Relaxed surfaces of Mo2O3 (Pbcn)

Miller indices refer to the conventional cell with roughly a = 23.2 Å, b = 5.3 Å, c = 5.8 Å. A slab's termination, or an adsorbate's site, needn't be the most stable one. Unless it was free, the lattice is the bulk crystal's, which may come from another functional.

A (100) slab (24 Mo and 36 O atoms), relaxed in r2SCAN+U with the first 20 atoms held:
60
Lattice="5.3502 0 0 0 5.744 0 0 0 36.2766" pbc="T T F"
O 0.511 2.121 6.088
O 4.841 4.993 6.091
Mo 1.241 0.212 6.54
Mo 4.112 3.084 6.541
O 2.977 1.407 7.204
O 2.375 4.28 7.208
Mo 1.356 2.608 7.968
Mo 3.997 5.48 7.97
O 0.518 0.66 8.426
O 4.835 3.531 8.428
O 2.157 2.646 9.972
O 3.193 5.518 9.972
Mo 1.34 0.711 10.379
Mo 4.01 3.583 10.379
O 5.045 1.912 11.111
O 0.305 4.784 11.111
Mo 4.021 0.261 11.924
Mo 1.33 3.133 11.924
O 2.112 1.095 12.352
O 3.238 3.967 12.352
O 4.788 1.096 13.752
O 0.563 3.968 13.752
Mo 1.345 0.262 14.18
Mo 4.005 3.134 14.18
O 2.371 1.913 14.991
O 2.98 4.785 14.992
Mo 4.016 0.711 15.724
Mo 1.335 3.584 15.724
O 4.832 2.647 16.132
O 0.52 5.52 16.133
O 3.189 0.678 17.672
O 2.164 3.549 17.671
Mo 4.015 2.628 18.099
Mo 1.339 5.5 18.099
O 0.311 1.438 18.862
O 5.043 4.31 18.86
Mo 4.014 0.248 19.623
Mo 1.339 3.119 19.623
O 3.19 2.199 20.054
O 2.164 5.07 20.053
O 4.835 0.224 21.587
O 0.521 3.097 21.589
Mo 4.017 2.16 22.004
Mo 1.338 5.032 22.004
O 2.374 0.959 22.738
O 2.982 3.831 22.74
Mo 1.337 2.613 23.538
Mo 4.019 5.485 23.537
O 4.8 1.76 23.968
O 0.556 4.632 23.97
O 2.099 1.795 25.377
O 3.257 4.668 25.375
Mo 4.043 2.622 25.824
Mo 1.313 5.494 25.825
O 5.054 0.978 26.653
O 0.302 3.849 26.651
Mo 1.429 2.173 27.288
Mo 3.926 5.046 27.287
O 2.164 0.28 27.681
O 3.192 3.152 27.678

A (100) slab with CO added as an adsorbate (1 C, 24 Mo and 37 O atoms), relaxed in r2SCAN+U with the first 20 atoms held:
62
Lattice="5.3502 0 0 0 5.744 0 0 0 36.2766" pbc="T T F"
O 2.161 0.284 6.088
O 3.189 3.156 6.09
Mo 1.426 2.177 6.483
Mo 3.924 5.05 6.484
O 5.05 0.982 7.118
O 0.299 3.852 7.121
Mo 4.039 2.626 7.948
Mo 1.31 5.498 7.947
O 2.097 1.796 8.395
O 3.252 4.668 8.396
O 4.787 1.777 9.806
O 0.563 4.649 9.806
Mo 1.346 2.611 10.234
Mo 4.005 5.483 10.234
O 2.37 0.96 11.046
O 2.98 3.832 11.046
Mo 4.015 2.161 11.778
Mo 1.335 5.033 11.778
O 4.832 0.226 12.185
O 0.518 3.098 12.185
O 3.187 2.195 13.726
O 2.161 5.066 13.728
Mo 4.012 0.243 14.152
Mo 1.336 3.115 14.153
O 0.308 1.432 14.915
O 5.039 4.305 14.917
Mo 4.011 2.623 15.679
Mo 1.336 5.494 15.679
O 3.187 0.671 16.104
O 2.16 3.542 16.106
O 4.83 2.638 17.646
O 0.516 5.51 17.646
Mo 4.013 0.702 18.053
Mo 1.332 3.574 18.054
O 2.368 1.903 18.788
O 2.977 4.776 18.786
Mo 1.342 0.252 19.598
Mo 4.003 3.124 19.596
O 4.785 1.088 20.025
O 0.56 3.957 20.027
O 2.104 1.083 21.43
O 3.235 3.956 21.423
Mo 4.017 0.252 21.853
Mo 1.325 3.12 21.855
O 5.043 1.899 22.67
O 0.3 4.773 22.667
Mo 1.342 0.695 23.405
Mo 3.999 3.571 23.385
O 2.165 2.629 23.8
O 3.187 5.505 23.792
O 4.849 3.512 25.33
O 0.556 0.626 25.381
Mo 1.365 2.582 25.799
Mo 4.023 5.471 25.781
O 2.386 4.278 26.543
O 2.985 1.386 26.569
Mo 4.124 3.069 27.208
Mo 1.31 0.189 27.337
O 4.874 4.983 27.639
O 0.526 2.1 27.673
C 2.024 5.626 29.318
O 2.398 5.457 30.375

A (100) slab with H2O added as an adsorbate (2 H, 24 Mo and 37 O atoms), relaxed in r2SCAN+U with the first 20 atoms held:
63
Lattice="5.3502 0 0 0 5.744 0 0 0 36.2766" pbc="T T F"
O 0.511 2.121 6.088
O 4.841 4.993 6.091
Mo 1.241 0.212 6.54
Mo 4.112 3.084 6.541
O 2.977 1.407 7.204
O 2.375 4.28 7.208
Mo 1.356 2.608 7.968
Mo 3.997 5.48 7.97
O 0.518 0.66 8.426
O 4.835 3.531 8.428
O 2.157 2.646 9.972
O 3.193 5.518 9.972
Mo 1.34 0.711 10.379
Mo 4.01 3.583 10.379
O 5.045 1.912 11.111
O 0.305 4.784 11.111
Mo 4.021 0.261 11.924
Mo 1.33 3.133 11.924
O 2.112 1.095 12.352
O 3.238 3.967 12.352
O 4.787 1.099 13.751
O 0.564 3.97 13.752
Mo 1.345 0.265 14.181
Mo 4.006 3.137 14.18
O 2.371 1.917 14.991
O 2.98 4.789 14.993
Mo 4.016 0.716 15.724
Mo 1.336 3.588 15.725
O 4.832 2.652 16.132
O 0.52 5.524 16.134
O 3.19 0.69 17.674
O 2.163 3.561 17.674
Mo 4.015 2.642 18.101
Mo 1.339 5.513 18.101
O 0.312 1.452 18.865
O 5.043 4.324 18.863
Mo 4.015 0.263 19.625
Mo 1.34 3.134 19.628
O 3.191 2.215 20.055
O 2.165 5.085 20.054
O 4.833 0.247 21.592
O 0.525 3.118 21.597
Mo 4.018 2.186 22.005
Mo 1.339 5.055 22.005
O 2.374 0.984 22.74
O 2.984 3.857 22.745
Mo 4.017 5.513 23.538
Mo 1.345 2.636 23.553
O 4.794 1.795 23.971
O 0.557 4.662 23.966
O 2.116 1.819 25.394
O 3.246 4.686 25.38
Mo 4.024 2.652 25.809
Mo 1.312 5.53 25.815
O 5.029 1.002 26.62
O 0.283 3.887 26.628
Mo 1.343 2.19 27.343
Mo 3.916 5.089 27.28
O 2.14 0.293 27.686
O 3.219 3.147 27.74
H 4.393 2.653 28.644
O 5.289 2.383 29.096
H 0.138 3.054 29.754

A (100) slab with H2O added as an adsorbate (2 H, 24 Mo and 37 O atoms), relaxed in r2SCAN+U with the first 20 atoms held:
63
Lattice="5.3502 0 0 0 5.744 0 0 0 36.2766" pbc="T T F"
O 2.161 0.284 6.088
O 3.189 3.156 6.09
Mo 1.426 2.177 6.483
Mo 3.924 5.05 6.484
O 5.05 0.982 7.118
O 0.299 3.852 7.121
Mo 4.039 2.626 7.948
Mo 1.31 5.498 7.947
O 2.097 1.796 8.395
O 3.252 4.668 8.396
O 4.787 1.777 9.806
O 0.563 4.649 9.806
Mo 1.346 2.611 10.234
Mo 4.005 5.483 10.234
O 2.37 0.96 11.046
O 2.98 3.832 11.046
Mo 4.015 2.161 11.778
Mo 1.335 5.033 11.778
O 4.832 0.226 12.185
O 0.518 3.098 12.185
O 3.187 2.196 13.727
O 2.161 5.067 13.729
Mo 4.012 0.244 14.153
Mo 1.335 3.116 14.154
O 0.308 1.433 14.916
O 5.039 4.306 14.918
Mo 4.011 2.624 15.679
Mo 1.335 5.495 15.68
O 3.187 0.672 16.106
O 2.16 3.543 16.107
O 4.829 2.641 17.647
O 0.516 5.513 17.647
Mo 4.013 0.705 18.054
Mo 1.332 3.577 18.055
O 2.368 1.906 18.789
O 2.976 4.779 18.787
Mo 1.341 0.255 19.599
Mo 4.003 3.127 19.597
O 4.784 1.09 20.028
O 0.56 3.962 20.027
O 2.106 1.085 21.431
O 3.238 3.958 21.428
Mo 4.017 0.255 21.855
Mo 1.325 3.124 21.853
O 5.043 1.904 22.668
O 0.3 4.776 22.67
Mo 1.339 0.701 23.405
Mo 4.001 3.574 23.39
O 2.164 2.634 23.794
O 3.188 5.507 23.8
O 4.848 3.529 25.341
O 0.506 0.657 25.36
Mo 1.359 2.596 25.792
Mo 4.016 5.471 25.782
O 3.005 1.406 26.528
O 2.399 4.265 26.541
Mo 4.128 3.063 27.214
Mo 1.334 0.227 27.284
O 0.542 2.138 27.688
O 4.816 5.024 27.725
H 3.623 5.5 28.615
O 2.716 0.018 29.044
H 2.506 5.091 29.7

A (100) slab with H2O added as an adsorbate (2 H, 24 Mo and 37 O atoms), relaxed in r2SCAN+U with the first 20 atoms held:
63
Lattice="5.3502 0 0 0 5.744 0 0 0 36.2766" pbc="T T F"
O 2.161 0.284 6.088
O 3.189 3.156 6.09
Mo 1.426 2.177 6.483
Mo 3.924 5.05 6.484
O 5.05 0.982 7.118
O 0.299 3.852 7.121
Mo 4.039 2.626 7.948
Mo 1.31 5.498 7.947
O 2.097 1.796 8.395
O 3.252 4.668 8.396
O 4.787 1.777 9.806
O 0.563 4.649 9.806
Mo 1.346 2.611 10.234
Mo 4.005 5.483 10.234
O 2.37 0.96 11.046
O 2.98 3.832 11.046
Mo 4.015 2.161 11.778
Mo 1.335 5.033 11.778
O 4.832 0.226 12.185
O 0.518 3.098 12.185
O 3.186 2.196 13.727
O 2.161 5.067 13.728
Mo 4.012 0.245 14.153
Mo 1.335 3.116 14.154
O 0.307 1.434 14.915
O 5.039 4.307 14.917
Mo 4.011 2.625 15.679
Mo 1.335 5.496 15.68
O 3.186 0.673 16.104
O 2.16 3.545 16.108
O 4.831 2.643 17.646
O 0.519 5.515 17.648
Mo 4.015 0.707 18.052
Mo 1.334 3.578 18.057
O 2.37 1.908 18.792
O 2.979 4.781 18.788
Mo 1.344 0.255 19.602
Mo 4.005 3.129 19.598
O 4.79 1.096 20.019
O 0.563 3.962 20.031
O 2.095 1.078 21.442
O 3.233 3.952 21.427
Mo 4.018 0.251 21.841
Mo 1.321 3.12 21.86
O 5.038 1.898 22.678
O 0.296 4.772 22.675
Mo 1.333 0.695 23.416
Mo 3.998 3.572 23.403
O 2.149 2.623 23.808
O 3.193 5.524 23.76
O 0.545 0.686 25.425
O 4.815 3.533 25.36
Mo 4.025 5.558 25.738
Mo 1.311 2.601 25.757
O 2.333 4.364 26.241
O 2.953 1.455 26.578
Mo 1.366 0.058 27.311
Mo 3.859 3.298 27.281
O 4.836 5.088 27.622
O 0.445 2.255 27.767
H 0.979 2.823 28.363
O 2.301 4.169 28.713
H 2.612 4.401 29.593

A (100) slab with H2O added as an adsorbate (2 H, 24 Mo and 37 O atoms), relaxed in r2SCAN+U with the first 20 atoms held:
63
Lattice="5.3502 0 0 0 5.744 0 0 0 36.2766" pbc="T T F"
O 0.511 2.121 6.088
O 4.841 4.993 6.091
Mo 1.241 0.212 6.54
Mo 4.112 3.084 6.541
O 2.977 1.407 7.204
O 2.375 4.28 7.208
Mo 1.356 2.608 7.968
Mo 3.997 5.48 7.97
O 0.518 0.66 8.426
O 4.835 3.531 8.428
O 2.157 2.646 9.972
O 3.193 5.518 9.972
Mo 1.34 0.711 10.379
Mo 4.01 3.583 10.379
O 5.045 1.912 11.111
O 0.305 4.784 11.111
Mo 4.021 0.261 11.924
Mo 1.33 3.133 11.924
O 2.112 1.095 12.352
O 3.238 3.967 12.352
O 4.787 1.099 13.752
O 0.564 3.97 13.752
Mo 1.345 0.265 14.18
Mo 4.005 3.137 14.18
O 2.371 1.917 14.991
O 2.98 4.789 14.993
Mo 4.016 0.716 15.724
Mo 1.335 3.588 15.724
O 4.832 2.652 16.133
O 0.519 5.524 16.133
O 3.191 0.689 17.675
O 2.162 3.56 17.673
Mo 4.014 2.641 18.101
Mo 1.338 5.512 18.1
O 0.31 1.451 18.866
O 5.041 4.324 18.863
Mo 4.014 0.262 19.627
Mo 1.337 3.134 19.627
O 3.189 2.215 20.053
O 2.164 5.085 20.052
O 4.827 0.246 21.6
O 0.522 3.119 21.597
Mo 4.015 2.189 22.002
Mo 1.336 5.056 22.004
O 2.375 0.984 22.738
O 2.985 3.86 22.751
Mo 4.013 5.515 23.548
Mo 1.35 2.636 23.557
O 4.788 1.808 23.969
O 0.555 4.663 23.961
O 2.123 1.82 25.384
O 3.265 4.683 25.415
Mo 4.025 2.649 25.782
Mo 1.329 5.527 25.805
O 5.023 0.988 26.569
O 0.282 3.88 26.619
Mo 3.969 5.118 27.308
Mo 1.281 2.153 27.392
O 2.162 0.278 27.666
O 3.206 3.137 27.785
H 3.883 2.736 28.423
O 5.335 2.27 29.027
H 0.308 2.517 29.895
